Relaxed surfaces of TaKSb2O6 (Pc)

Miller indices refer to the conventional cell with roughly a = 4.0 Å, b = 9.2 Å, c = 9.2 Å, beta = 90.5°. A slab's termination, or an adsorbate's site, needn't be the most stable one. Unless it was free, the lattice is the bulk crystal's, which may come from another functional.

A (100) slab (6 K, 36 O, 12 Sb and 6 Ta atoms), relaxed in r2SCAN with the first 22 atoms held:
60
Lattice="9.2397 0 0 0 9.2671 0 0 0 27.7246" pbc="T T F"
O 6.779 0.347 11.835
O 2.46 4.981 11.835
Sb 8.392 3.715 12.842
Sb 0.848 8.349 12.842
Sb 3.333 1.609 12.87
Sb 5.907 6.242 12.87
O 2.113 0.349 13.781
O 7.577 2.228 13.833
O 7.127 4.982 13.781
O 1.663 6.861 13.833
O 4.937 1.066 13.865
O 4.302 5.699 13.865
Ta 6.851 0.394 14.034
O 3.179 3.191 13.953
O 0.632 4.171 13.974
Ta 2.389 5.028 14.034
O 6.061 7.825 13.953
O 8.608 8.805 13.974
K 5.498 3.409 15.163
K 3.742 8.042 15.163
O 6.779 0.49 15.89
O 2.46 5.123 15.89
O 1.177 5.136 8.293
Sb 5.734 6.212 8.39
Sb 3.451 1.55 8.586
Sb 8.747 3.927 8.674
Sb 0.957 8.125 8.801
O 7.187 5.141 9.262
O 6.067 7.901 9.3
O 2.187 0.309 9.472
O 7.475 2.034 9.54
O 4.178 5.677 9.499
O 3.061 3.175 9.582
O 4.955 1.023 9.72
O 8.634 8.756 9.785
Ta 2.208 4.963 9.942
Ta 6.905 0.353 10.005
O 1.682 6.927 10.153
O 0.464 4.003 10.386
K 5.51 3.503 10.609
K 3.902 8.025 10.842
Sb 8.233 3.898 16.93
Sb 5.841 6.346 17.01
Sb 3.035 1.898 17.16
Sb 0.84 8.448 17.311
O 4.844 1.44 17.542
Ta 2.356 5.168 17.762
O 7.591 2.385 17.942
O 0.617 4.347 17.891
Ta 6.755 0.575 18.022
O 7.046 5.139 18.001
O 4.19 5.857 18.017
O 5.961 7.984 17.972
O 2.171 0.406 18.177
O 1.653 6.88 18.329
O 8.536 8.992 18.296
O 3.056 3.471 18.442
K 5.582 3.358 19.554
O 6.19 0.776 19.714
K 4.031 8.417 19.652

A (010) slab (4 K, 24 O, 8 Sb and 4 Ta atoms), relaxed in r2SCAN with the first 24 atoms held:
40
Lattice="4.0574 0 0 -0.3248 9.2614 0 0 0 35.3031" pbc="T T F"
K 3.156 1.621 12.154
O 1.776 3.917 12.714
O 1.614 8.547 13.349
K 2.993 6.252 13.909
Sb 0.801 3.34 14.319
O 1.938 1.796 14.473
O 3.617 9.194 15.191
Ta 1.759 9.224 15.263
O 1.667 4.631 15.539
O 1.623 7.385 15.989
Sb 0.684 5.864 16.804
O 1.994 0.817 17.02
O 1.831 5.448 18.283
Sb 0.847 1.233 18.5
O 1.785 2.754 19.314
O 1.83 0 19.764
Ta 1.922 4.594 20.04
O 3.779 4.564 20.112
O 1.776 6.426 20.831
Sb 0.639 7.97 20.984
K 3.156 1.621 21.394
O 1.776 3.917 21.954
O 1.614 8.547 22.589
K 2.993 6.252 23.149
Sb 1.435 1.636 9.014
O 3.58 1.779 9.546
O 1.608 3.643 9.641
O 1.588 0.402 10.702
Ta 1.49 4.814 11.028
O 1.747 6.737 10.98
O 3.712 4.923 11.282
Sb 0.564 8.167 11.669
Sb 0.726 3.536 23.634
O 3.874 0.293 24.021
Ta 1.652 0.184 24.275
O 1.909 2.106 24.323
O 1.426 5.033 24.601
O 1.445 8.273 25.662
O 3.417 6.41 25.757
Sb 1.272 6.267 26.29

A (100) slab (6 K, 36 O, 12 Sb and 6 Ta atoms), relaxed in r2SCAN with the first 20 atoms held:
60
Lattice="9.2397 0 0 0 9.2671 0 0 0 26.7173" pbc="T T F"
Sb 8.392 3.573 11.835
Sb 0.848 8.206 11.835
Sb 3.333 1.466 11.863
Sb 5.907 6.1 11.863
O 2.113 0.206 12.774
O 7.577 2.086 12.826
O 7.127 4.84 12.774
O 1.663 6.719 12.826
O 4.937 0.924 12.858
O 3.179 3.049 12.945
O 4.302 5.557 12.858
O 6.061 7.683 12.945
Ta 6.851 0.252 13.027
O 0.632 4.029 12.967
Ta 2.389 4.886 13.027
O 8.608 8.663 12.967
K 5.498 3.266 14.156
K 3.742 7.9 14.156
O 6.779 0.347 14.882
O 2.46 4.981 14.882
Sb 3.556 1.406 7.322
Sb 5.684 6.04 7.322
Sb 8.257 3.45 7.365
Sb 0.983 8.083 7.365
O 2.31 0.091 8.142
O 6.93 4.724 8.142
O 3.109 2.997 8.35
O 6.13 7.631 8.35
O 5.08 0.853 8.407
O 7.558 1.957 8.41
O 0.554 4.053 8.384
O 4.16 5.487 8.407
O 1.682 6.59 8.41
O 8.685 8.686 8.384
Ta 6.924 0.127 8.833
Ta 2.316 4.761 8.833
K 5.453 3.232 9.864
K 3.786 7.866 9.864
O 6.838 0.145 10.604
O 2.402 4.778 10.604
Sb 3.135 2.117 16.22
Sb 6.104 6.75 16.22
Sb 8.397 4.318 16.254
Sb 0.843 8.952 16.254
O 4.979 1.574 16.519
O 4.261 6.207 16.519
O 7.644 2.609 16.799
O 1.596 7.242 16.799
O 2.2 0.744 17.317
Ta 6.737 0.88 17.25
O 0.719 4.595 17.336
O 7.039 5.378 17.317
Ta 2.503 5.513 17.25
O 8.521 9.228 17.336
O 3.285 3.65 17.372
O 5.955 8.284 17.372
O 6.335 1.267 18.922
K 5.45 3.81 18.889
O 2.905 5.9 18.922
K 3.79 8.444 18.889
